Relaxed point defects in La3Ga5O12 (Ia-3d)

Each is one defect in a periodic cell, named by the atoms that it adds and removes. Nearby atoms may have rearranged, and its site needn't be the most stable one. Unless it was free, the lattice is the bulk crystal's, which may come from another functional.

One interstitial F atom (FGa20La12O48, charge -1), loosely relaxed in r2SCAN:
81
Lattice="6.3306 6.3306 -6.3306 6.3306 6.3306 6.3306 6.3306 -6.3306 -6.3306" pbc="T T T"
O 12.229 0.417 -10.956
Ga 11.062 0.02 -9.5
Ga 9.492 3.169 -9.49
O 14.096 2.76 -9.085
F 12.161 1.589 -9.021
O 9.742 1.263 -8.858
Ga 12.64 3.159 -7.92
O 8.85 3.571 -7.63
O 8.182 -0.4 -6.981
O 6.959 -4.461 -6.725
O 13.29 4.473 -6.723
O 12.004 1.913 -6.6
Ga 9.487 -1.58 -6.367
La 15.833 4.753 -6.359
Ga 12.632 0.009 -6.347
La 9.477 1.592 -6.339
Ga 9.513 4.758 -6.348
O 6.959 1.851 -5.946
O 10.768 -0.391 -5.707
O 8.216 5.935 -5.731
O 14.532 6.734 -5.713
O 8.868 -2.759 -5.075
O 15.183 2.774 -5.056
O 10.123 3.577 -5.042
Ga 6.321 3.168 -4.776
La 6.318 -3.219 -4.692
La 12.653 3.197 -4.737
O 6.728 -0.647 -4.467
O 13.058 0.637 -4.467
O 12.23 5.71 -4.476
O 9.087 1.328 -3.821
O 16.198 5.03 -3.814
O 9.869 7.642 -3.819
O 5.034 2.534 -3.583
O 7.606 3.825 -3.587
O 13.943 8.871 -3.588
Ga 9.536 -3.105 -3.196
La 4.747 0 -3.18
Ga 7.917 0.012 -3.185
La 11.08 0.045 -3.177
Ga 9.473 3.199 -3.183
Ga 15.825 3.168 -3.186
Ga 11.035 6.338 -3.184
La 14.217 6.312 -3.185
La 7.842 6.399 -3.179
O 11.351 2.565 -2.765
O 13.95 3.797 -2.752
O 4.995 -2.404 -2.742
O 9.158 -1.217 -2.539
O 2.763 1.294 -2.546
O 9.836 5.062 -2.535
O 6.729 0.641 -1.89
O 5.884 5.585 -1.852
O 12.238 6.941 -1.883
La 6.323 3.177 -1.605
Ga 12.651 3.171 -1.562
La 12.651 9.46 -1.613
O 8.855 2.785 -1.3
O 3.789 3.548 -1.318
O 10.172 9.105 -1.302
O 10.773 0.403 -0.702
O 8.171 6.754 -0.668
O 4.465 -0.371 -0.648
O 12.008 4.446 -0.362
Ga 6.332 0.006 -0.02
La 3.154 1.585 -0.009
Ga 9.503 1.584 -0.019
La 9.474 4.755 -0.004
Ga 12.654 6.311 -0.004
Ga 9.488 7.925 -0.03
O 12.013 10.725 0.31
O 5.692 1.882 0.376
O 6.971 4.472 0.387
O 10.771 6.725 0.617
O 10.141 2.755 1.299
Ga 6.332 3.177 1.558
O 9.087 5.035 2.501
O 5.04 3.823 2.743
Ga 7.914 6.33 3.14
O 6.728 5.684 4.431
Ga 6.335 6.285 6.264

One interstitial F atom (FGa20La12O48, charge +1), loosely relaxed in r2SCAN:
81
Lattice="6.3306 6.3306 -6.3306 6.3306 6.3306 6.3306 6.3306 -6.3306 -6.3306" pbc="T T T"
O 12.264 0.631 -10.855
Ga 11.074 -0.009 -9.583
Ga 9.527 3.14 -9.511
O 13.954 2.473 -9.112
O 9.929 1.283 -8.875
Ga 12.681 3.131 -7.916
O 8.872 3.529 -7.639
O 8.24 -0.384 -6.972
O 13.312 4.462 -6.771
O 7.016 -4.446 -6.718
O 12.078 1.834 -6.688
Ga 9.51 -1.598 -6.366
Ga 9.498 4.735 -6.36
La 15.842 4.731 -6.352
Ga 6.355 0.006 -6.315
La 9.53 1.576 -6.333
O 6.989 1.853 -5.927
O 8.193 5.925 -5.758
O 10.855 -0.424 -5.749
O 14.545 6.714 -5.721
O 8.888 -2.763 -5.041
O 15.15 2.745 -5.048
O 10.11 3.557 -5.033
Ga 6.292 3.156 -4.784
La 12.651 3.288 -4.766
La 6.335 -3.177 -4.737
O 12.269 5.706 -4.476
O 6.76 -0.617 -4.449
O 16.226 5.027 -3.859
O 9.182 1.279 -3.772
O 9.889 7.588 -3.826
O 5.017 2.516 -3.589
O 7.585 3.789 -3.601
O 13.985 8.851 -3.576
La 11.042 -0.262 -3.282
La 4.783 -0.01 -3.197
Ga 7.938 0.012 -3.155
Ga 9.374 3.174 -3.206
La 7.913 6.304 -3.234
Ga 11.079 6.306 -3.16
La 14.267 6.354 -3.188
Ga 9.478 9.422 -3.166
O 12.049 1.831 -3.055
O 5.056 -2.559 -2.767
O 14.024 3.871 -2.785
O 11.302 3.018 -2.584
O 9.072 -1.346 -2.535
O 2.779 1.281 -2.521
O 9.846 5.047 -2.534
O 5.925 5.658 -1.969
O 6.736 0.647 -1.887
O 12.282 6.939 -1.881
La 6.317 3.142 -1.606
La 12.671 9.421 -1.578
Ga 12.874 3.276 -1.496
O 8.818 2.767 -1.32
O 3.809 3.541 -1.317
O 10.122 9.067 -1.311
O 4.472 -0.416 -0.659
O 10.791 0.381 -0.709
O 8.182 6.693 -0.668
O 12.097 4.5 -0.336
Ga 6.317 6.27 -0.194
Ga 12.64 0.004 -0.053
Ga 9.508 1.569 -0.052
Ga 6.347 0 -0.031
La 3.2 1.572 0.007
La 9.515 4.737 -0.027
Ga 9.469 7.89 -0.01
O 5.712 1.848 0.368
O 6.955 4.45 0.363
O 12.014 10.774 0.352
O 10.783 6.723 0.624
O 10.143 2.754 1.257
Ga 6.374 3.12 1.549
F 6.951 6.731 1.807
O 9.138 5.003 2.538
O 5.049 3.682 2.745
Ga 9.507 9.494 3.133
Ga 8.018 6.229 3.334
O 6.705 5.616 4.423

One interstitial F atom (FGa20La12O48, charge +3), loosely relaxed in r2SCAN:
81
Lattice="6.3306 6.3306 -6.3306 6.3306 6.3306 6.3306 6.3306 -6.3306 -6.3306" pbc="T T T"
F 12.132 1.047 -10.425
Ga 10.983 -0.02 -9.292
O 13.98 2.571 -9.085
O 9.832 1.329 -8.804
Ga 12.668 3.18 -7.908
O 8.836 3.612 -7.618
O 8.185 -0.37 -6.971
O 6.958 -4.307 -6.682
O 12.03 1.896 -6.721
O 13.281 4.493 -6.709
La 15.708 4.795 -6.376
Ga 9.488 -1.536 -6.329
Ga 12.684 0.048 -6.312
La 9.499 1.631 -6.323
Ga 9.471 4.795 -6.326
O 6.993 1.85 -5.987
O 10.791 -0.349 -5.72
O 8.136 6.038 -5.741
O 14.528 6.776 -5.682
O 5.811 5.351 -5.133
O 8.878 -2.705 -5.014
O 15.209 2.823 -5.028
O 10.102 3.614 -5.028
La 6.384 -2.948 -4.71
La 12.643 3.189 -4.741
Ga 6.421 2.84 -4.585
O 13.042 0.675 -4.457
O 12.25 5.724 -4.46
O 6.708 -0.536 -4.435
O 9.084 1.327 -3.797
O 16.214 5.069 -3.768
O 9.858 7.65 -3.798
O 7.631 3.761 -3.55
O 13.955 8.897 -3.556
O 5.025 2.468 -3.456
Ga 3.176 -3.128 -3.161
La 11.04 0.012 -3.227
Ga 15.804 3.159 -3.15
La 7.915 6.338 -3.162
Ga 11.054 6.36 -3.173
La 14.202 6.372 -3.177
Ga 9.495 -3.138 -3.143
La 4.707 0.008 -3.1
Ga 7.906 0.047 -3.123
Ga 9.504 3.185 -3.14
O 11.366 2.562 -2.756
O 13.953 3.849 -2.783
O 5.035 -2.493 -2.741
O 9.087 -1.259 -2.511
O 2.718 1.318 -2.491
O 9.858 5.076 -2.534
O 5.968 5.713 -1.856
O 12.248 7.011 -1.891
O 6.715 0.664 -1.832
Ga 12.637 3.274 -1.595
La 12.675 9.481 -1.645
La 6.352 3.194 -1.527
O 8.874 2.808 -1.27
O 3.792 3.606 -1.295
O 10.156 9.157 -1.278
O 4.431 -0.337 -0.592
O 10.814 0.431 -0.624
O 8.209 6.772 -0.643
O 12.001 4.542 -0.405
Ga 12.733 0.259 -0.279
Ga 6.313 0.043 0.021
Ga 9.504 1.633 0.031
La 3.201 1.661 0.031
La 9.494 4.797 0.017
Ga 12.638 6.362 -0.022
Ga 9.508 7.955 0.007
O 5.688 1.914 0.419
O 6.966 4.511 0.415
O 11.923 10.495 0.568
O 10.8 6.781 0.656
O 10.151 2.815 1.315
Ga 6.331 3.215 1.592
O 9.091 5.059 2.531
O 5.028 3.829 2.778
Ga 7.91 6.359 3.129
O 6.703 5.694 4.43

One interstitial F atom (FGa20La12O48, charge +2, atomic moments summing to 0.9 μB), loosely relaxed in r2SCAN:
81
Lattice="6.3306 6.3306 -6.3306 6.3306 6.3306 6.3306 6.3306 -6.3306 -6.3306" pbc="T T T"
F 12.118 1.029 -10.418
Ga 10.967 -0.017 -9.259
O 13.975 2.568 -9.085
O 9.825 1.335 -8.788
Ga 12.659 3.177 -7.907
O 8.822 3.621 -7.621
O 8.182 -0.372 -6.973
O 6.965 -4.296 -6.694
O 12.017 1.894 -6.726
O 13.282 4.493 -6.722
La 15.702 4.789 -6.375
Ga 9.481 -1.535 -6.331
Ga 12.68 0.049 -6.312
La 9.492 1.631 -6.326
Ga 9.461 4.798 -6.324
O 6.985 1.849 -5.982
O 10.788 -0.354 -5.709
O 8.123 6.043 -5.744
O 14.531 6.774 -5.69
O 5.894 5.346 -5.147
O 8.868 -2.703 -5.01
O 15.199 2.824 -5.028
O 10.098 3.617 -5.027
La 6.382 -2.953 -4.712
La 12.631 3.194 -4.746
Ga 6.431 2.812 -4.564
O 13.039 0.68 -4.464
O 12.249 5.722 -4.464
O 6.706 -0.546 -4.429
O 9.079 1.324 -3.794
O 16.246 5.073 -3.788
O 9.862 7.65 -3.792
O 13.947 8.892 -3.557
O 5.026 2.461 -3.457
O 7.629 3.761 -3.546
Ga 3.169 -3.129 -3.16
La 11.04 0.005 -3.231
Ga 11.061 6.359 -3.175
La 14.218 6.354 -3.181
Ga 9.492 -3.14 -3.142
La 4.708 0.014 -3.094
Ga 7.899 0.044 -3.117
Ga 9.504 3.188 -3.137
Ga 15.8 3.179 -3.149
La 7.908 6.348 -3.149
O 11.363 2.558 -2.754
O 13.945 3.857 -2.787
O 5.032 -2.491 -2.743
O 9.084 -1.259 -2.508
O 2.714 1.327 -2.497
O 9.858 5.08 -2.532
O 12.25 7.013 -1.892
O 6.716 0.67 -1.828
O 5.966 5.714 -1.849
Ga 12.635 3.287 -1.604
La 12.669 9.474 -1.637
La 6.348 3.199 -1.529
O 8.875 2.802 -1.269
O 3.796 3.61 -1.294
O 10.159 9.157 -1.275
O 4.429 -0.344 -0.597
O 10.832 0.421 -0.608
O 8.21 6.775 -0.643
O 11.997 4.542 -0.405
Ga 12.747 0.281 -0.32
Ga 6.31 0.04 0.02
Ga 9.516 1.629 0.031
La 3.21 1.662 0.031
La 9.493 4.792 0.02
Ga 12.642 6.358 -0.023
Ga 9.512 7.955 0.013
O 5.685 1.913 0.423
O 6.97 4.512 0.418
O 11.954 10.501 0.578
O 10.801 6.778 0.658
O 10.154 2.811 1.32
Ga 6.331 3.215 1.587
O 9.09 5.062 2.525
O 5.028 3.828 2.777
Ga 7.914 6.367 3.113
O 6.705 5.698 4.413

One interstitial H atom (Ga20HLa12O48, charge +1), loosely relaxed in r2SCAN:
81
Lattice="6.3306 6.3306 -6.3306 6.3306 6.3306 6.3306 6.3306 -6.3306 -6.3306" pbc="T T T"
O 12.252 0.629 -10.802
Ga 11.055 -0.019 -9.535
Ga 9.513 3.14 -9.497
O 13.967 2.53 -9.101
O 9.892 1.275 -8.856
Ga 12.682 3.155 -7.906
O 8.85 3.558 -7.633
O 8.221 -0.392 -6.962
O 6.955 -4.479 -6.734
O 12.059 1.881 -6.671
O 13.297 4.488 -6.74
Ga 12.645 -0.007 -6.432
Ga 9.476 4.761 -6.352
Ga 9.519 -1.572 -6.321
Ga 6.34 -0.02 -6.332
La 9.48 1.59 -6.327
La 15.806 4.731 -6.317
Ga 18.963 6.324 -6.318
O 6.963 1.859 -5.933
O 10.835 -0.37 -5.681
O 8.186 5.944 -5.719
O 14.525 6.717 -5.693
O 8.87 -2.753 -5.033
O 15.064 2.603 -5.032
O 10.084 3.58 -5.036
La 6.33 -3.172 -4.751
Ga 6.31 3.153 -4.754
La 12.498 3.368 -4.75
O 6.732 -0.649 -4.461
O 12.243 5.751 -4.465
O 13.313 0.719 -4.446
O 9.107 1.288 -3.809
O 16.19 5.004 -3.828
O 9.883 7.635 -3.793
O 4.999 2.526 -3.575
O 7.603 3.79 -3.561
O 13.956 8.861 -3.563
Ga 9.496 -3.153 -3.175
La 4.768 -0.008 -3.176
Ga 7.918 -0.003 -3.172
La 11.068 0 -3.169
Ga 15.795 3.146 -3.159
Ga 9.46 3.152 -3.152
La 7.916 6.318 -3.2
La 14.238 6.342 -3.162
Ga 11.061 6.352 -3.143
O 5.047 -2.556 -2.76
O 11.347 2.507 -2.782
O 13.925 3.785 -2.806
O 9.124 -1.277 -2.527
O 2.791 1.276 -2.474
O 9.892 5.027 -2.534
O 6.728 0.652 -1.889
O 5.915 5.687 -1.913
O 12.267 6.963 -1.863
Ga 12.653 3.14 -1.591
La 6.311 3.173 -1.59
La 12.648 9.477 -1.582
O 8.845 2.764 -1.291
O 3.789 3.572 -1.299
O 10.129 9.11 -1.293
O 8.193 6.703 -0.677
O 4.463 -0.395 -0.637
O 10.768 0.367 -0.648
O 12.032 4.445 -0.405
Ga 9.515 7.876 -0.059
Ga 6.337 0.042 -0.023
La 3.178 1.594 0.019
Ga 9.487 1.569 -0.004
La 9.494 4.729 0
O 5.7 1.896 0.385
O 6.952 4.497 0.398
O 12.008 10.78 0.392
O 10.794 6.705 0.618
O 10.133 2.753 1.289
Ga 6.337 3.183 1.582
H 7.727 7.711 1.616
O 9.126 5.006 2.552
O 5.039 3.815 2.77
Ga 7.995 6.238 3.323
O 6.688 5.674 4.461

One interstitial H atom (Ga40HLa24O96, charge -1), relaxed in r2SCAN:
161
Lattice="0 0 -12.6613 0 12.6613 0 12.6613 0 0" pbc="T T T"
La 9.517 4.728 -12.654
Ga 0.018 6.313 -12.655
Ga 6.351 6.332 -12.657
Ga 6.313 0.005 -12.643
La 3.086 1.582 -12.583
O 6.973 4.456 -12.261
O 0.642 8.196 -12.277
O 11.992 10.762 -12.287
O 5.699 1.873 -12.249
O 1.839 12.167 -12.084
O 8.196 0.384 -12.019
O 4.488 5.964 -12.032
O 10.798 6.717 -12.026
O 10.127 2.754 -11.369
O 8.857 9.085 -11.372
O 3.816 9.88 -11.383
O 2.588 3.658 -11.335
H 1.582 1.582 -11.078
La 0.078 3.086 -11.078
Ga 6.334 3.165 -11.065
Ga -0.001 9.491 -11.093
La 6.331 9.495 -11.078
O 12.167 0.576 -10.822
O 0.412 5.699 -10.787
O 6.741 6.969 -10.784
O 5.945 12.011 -10.774
O 3.658 1.325 -10.073
O 9.109 5.028 -10.131
O 2.781 7.63 -10.138
O 9.862 11.337 -10.124
O 7.63 2.523 -9.88
O 5.063 3.834 -9.87
O 11.37 8.853 -9.896
O 1.291 10.126 -9.908
La 1.582 0.078 -9.574
Ga 9.513 3.147 -9.502
Ga 3.179 3.179 -9.481
Ga 1.596 6.334 -9.495
La 4.754 6.338 -9.492
Ga 7.925 6.323 -9.494
La 11.098 6.308 -9.503
Ga 3.159 9.513 -9.514
Ga 9.494 9.475 -9.5
Ga 11.054 12.629 -9.489
Ga 4.772 12.654 -9.464
La 7.913 12.654 -9.489
O 11.371 3.789 -9.104
O 5.034 8.865 -9.1
O 7.624 10.115 -9.096
O 1.326 2.588 -9.002
O 9.115 7.615 -8.859
O 3.556 11.371 -8.872
O 9.88 1.278 -8.846
O 2.791 5.063 -8.827
O 5.964 0.628 -8.172
O 6.736 5.703 -8.192
O 0.4 6.973 -8.204
O 12.269 12.037 -8.206
La 6.338 3.168 -7.907
Ga 12.654 3.196 -7.889
La 0.007 9.517 -7.933
Ga 6.326 9.495 -7.91
O 3.834 2.791 -7.597
O 8.865 3.56 -7.627
O 2.529 9.108 -7.633
O 10.135 9.887 -7.625
O 1.873 0.411 -6.962
O 10.79 5.939 -6.969
O 4.468 6.736 -6.957
O 8.202 12.261 -6.95
O 12.01 1.887 -6.716
O 0.628 4.488 -6.697
O 6.97 8.206 -6.721
O 5.691 10.79 -6.721
La 3.158 11.098 -6.354
Ga 0.005 0.018 -6.348
Ga 6.332 0.004 -6.31
Ga 3.165 1.596 -6.326
La 9.495 1.582 -6.33
La 3.168 4.754 -6.322
Ga 9.496 4.75 -6.335
Ga 6.336 6.335 -6.324
Ga 0.004 6.35 -6.328
Ga 3.166 7.925 -6.338
La 9.501 7.913 -6.336
Ga 9.5 11.075 -6.33
O 6.969 1.876 -5.919
O 5.703 4.468 -5.925
O 12.024 8.211 -5.949
O 0.635 10.798 -5.944
O 4.456 0.4 -5.688
O 8.206 5.939 -5.691
O 1.876 6.741 -5.692
O 10.792 12.266 -5.7
O 2.523 2.78 -5.031
O 10.116 3.564 -5.037
O 3.802 9.115 -5.046
O 8.856 9.885 -5.041
Ga 12.659 9.504 -4.761
Ga 6.322 3.166 -4.735
La 12.655 3.171 -4.748
La 6.325 9.5 -4.748
O 0.383 0.641 -4.465
O 12.261 5.71 -4.459
O 5.94 6.97 -4.455
O 6.711 12.024 -4.449
O 9.084 1.288 -3.804
O 3.56 5.034 -3.795
O 9.886 7.62 -3.805
O 2.765 11.37 -3.808
O 5.028 2.529 -3.552
O 1.288 8.857 -3.577
O 11.358 10.123 -3.571
O 7.615 3.802 -3.546
Ga 1.568 -0.001 -3.169
Ga 9.476 3.161 -3.167
La 1.582 6.33 -3.165
Ga 4.751 6.325 -3.165
La 7.913 6.325 -3.16
Ga 11.075 6.33 -3.161
Ga 3.161 9.494 -3.185
Ga 9.489 9.49 -3.171
Ga 7.9 12.66 -3.157
La 11.071 12.658 -3.173
La 4.727 0.007 -3.143
Ga 3.147 3.159 -3.148
O 11.337 2.536 -2.798
O 1.278 3.815 -2.78
O 7.62 8.856 -2.775
O 5.036 10.134 -2.774
O 2.752 1.291 -2.534
O 9.887 5.036 -2.526
O 3.564 7.624 -2.546
O 9.089 11.358 -2.538
O 6.717 0.635 -1.862
O 5.939 5.692 -1.87
O 12.266 6.96 -1.869
O 0.372 11.992 -1.899
La 6.309 3.158 -1.563
Ga 12.629 3.172 -1.607
Ga 6.33 9.5 -1.585
La 12.658 9.488 -1.59
O 8.853 2.765 -1.291
O 3.789 3.556 -1.29
O 10.123 9.09 -1.303
O 2.536 9.862 -1.323
O 10.762 0.374 -0.669
O 1.887 5.945 -0.65
O 8.211 6.711 -0.637
O 4.455 12.269 -0.623
O 0.576 1.839 -0.493
O 12.037 4.455 -0.391
O 5.71 8.202 -0.399
O 6.961 10.792 -0.395
Ga 9.491 1.569 0
Ga 3.197 4.772 -0.007
La 3.172 7.913 -0.007
Ga 9.503 7.901 -0.001
Ga 3.172 11.054 -0.032
La 9.488 11.072 -0.003
Ga 12.646 12.646 -0.014

One interstitial H atom (Ga40HLa24O96, atomic moments summing to 0.7 μB), loosely relaxed in r2SCAN:
161
Lattice="0 0 -12.6613 0 12.6613 0 12.6613 0 0" pbc="T T T"
O 5.703 1.871 -12.271
O 6.965 4.46 -12.269
O 0.637 8.205 -12.269
O 12.022 10.788 -12.268
O 8.205 0.392 -12.025
O 4.462 5.943 -12.028
O 10.788 6.725 -12.025
O 1.871 12.249 -12.037
O 10.124 2.775 -11.367
O 2.54 3.578 -11.367
O 8.86 9.101 -11.368
O 3.806 9.885 -11.365
H 1.583 1.582 -11.078
Ga 6.33 3.166 -11.078
La 12.631 3.195 -11.076
Ga -0.001 9.496 -11.079
La 6.334 9.494 -11.078
O 12.25 0.625 -10.789
O 0.39 5.704 -10.79
O 6.725 6.967 -10.789
O 5.941 12.021 -10.792
O 3.578 1.294 -10.121
O 9.101 5.038 -10.132
O 2.773 7.622 -10.133
O 9.884 11.363 -10.128
O 7.621 2.529 -9.888
O 5.038 3.805 -9.889
O 11.367 8.861 -9.888
O 1.294 10.123 -9.886
La 7.913 -0.001 -9.497
Ga 3.165 3.165 -9.495
Ga 9.49 3.167 -9.494
Ga 1.583 6.33 -9.495
La 4.748 6.326 -9.494
Ga 7.912 6.331 -9.495
La 11.074 6.336 -9.494
Ga 3.168 9.49 -9.494
Ga 9.493 9.493 -9.495
La 1.586 12.633 -9.468
Ga 4.757 12.654 -9.493
Ga 11.068 12.658 -9.49
O 1.294 2.541 -9.083
O 11.36 3.804 -9.091
O 5.039 8.856 -9.101
O 7.623 10.131 -9.101
O 9.884 1.296 -8.855
O 2.772 5.038 -8.856
O 9.1 7.624 -8.858
O 3.569 11.359 -8.857
O 5.943 0.632 -8.199
O 6.724 5.695 -8.201
O 0.392 6.965 -8.202
O 12.258 12.023 -8.196
La 6.326 3.165 -7.913
Ga 12.654 3.168 -7.903
Ga 6.331 9.495 -7.912
La 12.659 9.489 -7.909
O 3.805 2.773 -7.622
O 8.855 3.56 -7.622
O 2.529 9.102 -7.623
O 10.131 9.888 -7.623
O 1.871 0.39 -6.959
O 10.789 5.938 -6.966
O 4.46 6.725 -6.966
O 8.204 12.267 -6.966
O 12.02 1.869 -6.719
O 0.633 4.463 -6.719
O 6.968 8.202 -6.723
O 5.696 10.789 -6.723
Ga 6.333 -0.001 -6.329
Ga 3.166 1.583 -6.331
La 9.492 1.584 -6.328
La 3.165 4.75 -6.334
Ga 9.495 4.749 -6.331
Ga -0.001 6.333 -6.328
Ga 6.331 6.331 -6.33
Ga 3.166 7.912 -6.33
La 9.495 7.912 -6.33
La 3.169 11.076 -6.324
Ga 9.496 11.077 -6.329
Ga 12.659 12.66 -6.325
O 6.967 1.871 -5.936
O 5.694 4.46 -5.936
O 12.023 8.202 -5.935
O 0.637 10.788 -5.937
O 4.46 0.393 -5.696
O 8.202 5.938 -5.694
O 1.871 6.725 -5.695
O 10.787 12.267 -5.691
O 2.529 2.773 -5.04
O 10.131 3.56 -5.038
O 3.803 9.1 -5.037
O 8.859 9.888 -5.037
La 0.001 3.166 -4.748
Ga 6.331 3.166 -4.749
Ga -0.001 9.496 -4.748
La 6.331 9.496 -4.748
O 0.392 0.637 -4.456
O 12.266 5.695 -4.458
O 5.938 6.968 -4.459
O 6.726 12.024 -4.459
O 9.102 1.294 -3.802
O 3.56 5.039 -3.804
O 9.889 7.624 -3.803
O 2.773 11.366 -3.8
O 5.039 2.529 -3.559
O 7.624 3.803 -3.561
O 1.294 8.86 -3.56
O 11.366 10.132 -3.56
Ga 1.582 -0.001 -3.165
Ga 7.914 -0.001 -3.165
La 11.078 -0.001 -3.16
Ga 3.167 3.167 -3.171
Ga 9.494 3.166 -3.168
La 1.582 6.333 -3.17
Ga 4.749 6.331 -3.167
La 7.914 6.331 -3.166
Ga 11.077 6.332 -3.166
Ga 3.166 9.493 -3.168
Ga 9.496 9.495 -3.166
La 4.75 12.657 -3.173
O 11.364 2.533 -2.777
O 1.296 3.806 -2.776
O 7.624 8.859 -2.773
O 5.038 10.13 -2.773
O 2.775 1.294 -2.537
O 9.888 5.037 -2.53
O 3.559 7.623 -2.53
O 9.102 11.366 -2.53
O 6.724 0.636 -1.874
O 5.938 5.696 -1.872
O 12.267 6.97 -1.874
O 0.393 12.022 -1.873
La 6.338 3.168 -1.585
Ga 12.658 3.172 -1.592
La 0 9.5 -1.583
Ga 6.332 9.495 -1.584
O 8.861 2.772 -1.294
O 3.805 3.569 -1.301
O 10.132 9.102 -1.295
O 2.533 9.884 -1.298
O 10.788 0.394 -0.639
O 1.869 5.942 -0.641
O 8.202 6.726 -0.638
O 4.466 12.257 -0.639
O 0.625 1.872 -0.412
O 12.022 4.466 -0.403
O 5.695 8.203 -0.394
O 6.97 10.787 -0.395
Ga 0 0 -0.001
La 3.194 1.582 -0.028
Ga 9.496 1.582 -0.001
Ga 3.168 4.758 -0.006
La 9.49 4.752 -0.002
Ga 6.333 6.333 -0.001
Ga 12.659 6.337 -0.002
La 3.165 7.914 0
Ga 9.496 7.914 -0.001
Ga 3.172 11.068 -0.004
La 9.5 11.08 0
Ga 6.337 12.659 -0.002

One interstitial C atom (CGa20La12O48, charge +2), loosely relaxed in r2SCAN:
81
Lattice="6.3306 6.3306 -6.3306 6.3306 6.3306 6.3306 6.3306 -6.3306 -6.3306" pbc="T T T"
O 12.224 0.642 -10.84
Ga 11.012 -0.003 -9.594
Ga 9.513 3.162 -9.492
Ga 15.795 3.186 -9.474
O 13.962 2.523 -9.112
O 9.855 1.275 -8.897
Ga 12.673 3.187 -7.953
O 8.84 3.577 -7.635
O 8.183 -0.407 -6.991
O 6.988 -4.475 -6.757
O 11.926 1.927 -6.813
O 13.369 4.448 -6.725
Ga 12.513 0.008 -6.598
Ga 9.481 4.763 -6.353
Ga 9.465 -1.538 -6.255
La 9.424 1.595 -6.338
La 15.854 4.762 -6.302
O 6.922 1.868 -5.933
O 10.783 -0.335 -5.698
O 8.211 5.965 -5.731
O 14.536 6.702 -5.679
O 8.848 -2.738 -4.988
O 10.031 3.574 -5.022
La 6.332 -3.17 -4.78
O 12.969 0.809 -4.786
Ga 6.294 3.171 -4.755
La 12.355 3.423 -4.815
O 6.762 -0.641 -4.487
O 12.23 5.756 -4.444
O 9.117 1.281 -3.804
O 16.15 4.964 -3.824
O 9.873 7.629 -3.7
O 4.956 2.571 -3.592
O 7.595 3.77 -3.556
O 13.955 8.887 -3.568
La 4.831 -0.009 -3.195
Ga 7.939 -0.012 -3.178
La 11.077 -0.018 -3.181
La 7.885 6.269 -3.248
La 14.211 6.355 -3.166
Ga 9.448 3.133 -3.136
Ga 11.051 6.327 -3.103
Ga 3.217 3.215 -2.901
O 13.969 3.686 -2.871
O 5.054 -2.515 -2.808
O 11.356 2.495 -2.801
O 9.132 -1.279 -2.499
O 9.882 5 -2.522
O 3.077 1.33 -2.187
O 5.859 5.65 -2.002
O 6.757 0.634 -1.882
O 12.251 6.991 -1.855
La 6.329 3.147 -1.584
Ga 12.666 3.126 -1.617
La 12.664 9.498 -1.588
O 8.832 2.747 -1.283
O 3.862 3.638 -1.168
O 10.073 9.126 -1.221
O 8.127 6.631 -0.784
O 10.753 0.366 -0.651
O 4.528 -0.465 -0.601
O 12.033 4.436 -0.441
Ga 9.497 7.725 -0.244
Ga 6.364 0.027 -0.023
Ga 12.65 0.024 -0.004
Ga 9.483 1.571 0.007
La 9.449 4.686 0.026
Ga 12.653 6.303 -0.02
La 3.288 1.602 0.161
O 5.744 1.879 0.407
O 6.898 4.526 0.374
O 12.018 10.809 0.387
O 10.762 6.672 0.572
O 10.123 2.76 1.291
O 8.51 8.351 1.408
Ga 6.334 3.212 1.586
C 7.767 7.459 2.029
O 9.139 5.051 2.632
O 5.018 3.803 2.788
Ga 8.182 6.349 3.593
O 6.72 5.723 4.47

One interstitial C atom (CGa20La12O48, charge +4), loosely relaxed in r2SCAN:
81
Lattice="6.3306 6.3306 -6.3306 6.3306 6.3306 6.3306 6.3306 -6.3306 -6.3306" pbc="T T T"
O 12.247 0.674 -10.82
Ga 11.052 0.086 -9.552
Ga 9.608 -2.815 -9.315
O 13.968 2.52 -9.107
O 9.862 1.332 -8.844
Ga 12.688 3.156 -7.925
O 8.774 3.876 -7.707
O 8.218 -0.359 -6.999
O 7.012 -4.498 -6.775
O 12.051 1.877 -6.688
O 13.296 4.482 -6.736
Ga 12.575 -0.021 -6.535
La 9.444 1.629 -6.352
La 15.801 4.796 -6.359
Ga 9.484 -1.509 -6.268
Ga 9.515 4.842 -6.264
Ga 18.939 6.33 -6.292
O 6.931 1.857 -5.906
O 10.811 -0.303 -5.689
O 8.185 5.988 -5.692
O 14.501 6.739 -5.709
O 10.076 3.579 -5.063
O 8.845 -2.704 -5.009
La 6.358 -3.166 -4.782
La 12.455 3.365 -4.779
Ga 6.271 3.159 -4.724
O 6.737 -0.636 -4.472
O 12.195 5.741 -4.504
O 13.382 0.75 -4.344
O 16.165 5.143 -3.867
O 9.127 1.295 -3.84
O 9.866 7.645 -3.764
O 7.583 3.762 -3.56
O 4.885 2.58 -3.519
O 13.944 8.944 -3.507
Ga 9.439 -3.115 -3.164
La 4.826 -0.007 -3.248
Ga 7.938 0.016 -3.185
La 11.107 0.014 -3.183
Ga 9.448 3.129 -3.157
La 7.884 6.287 -3.21
Ga 11.029 6.319 -3.159
La 14.17 6.437 -3.22
O 14.02 3.747 -2.854
O 5.059 -2.563 -2.784
O 11.379 2.52 -2.801
O 9.867 5 -2.562
O 9.127 -1.253 -2.509
O 5.847 5.662 -1.962
O 6.718 0.66 -1.915
O 12.222 6.95 -1.876
Ga 12.703 3.127 -1.613
La 6.354 3.152 -1.555
La 12.474 9.382 -1.524
O 8.829 2.743 -1.319
O 3.789 3.576 -1.197
O 10.023 9.12 -1.221
O 4.407 -0.309 -0.718
O 10.76 0.352 -0.668
O 8.141 6.639 -0.709
O 12.063 4.441 -0.444
Ga 9.489 7.749 -0.177
Ga 6.332 0.052 -0.058
Ga 9.481 1.55 -0.058
La 9.516 4.676 -0.055
Ga 12.68 6.285 -0.025
La 3.207 1.632 0.169
O 5.704 1.893 0.416
O 6.905 4.529 0.413
O 11.948 10.775 0.442
O 10.78 6.687 0.591
O 10.176 2.697 1.218
O 8.684 8.546 1.503
Ga 6.31 3.211 1.607
C 8.149 7.627 2.307
O 9.211 4.912 2.456
O 4.987 3.803 2.791
Ga 9.607 3.065 3.026
O 8.748 7.362 3.421
Ga 8.167 5.35 3.84
O 6.564 5.587 4.533
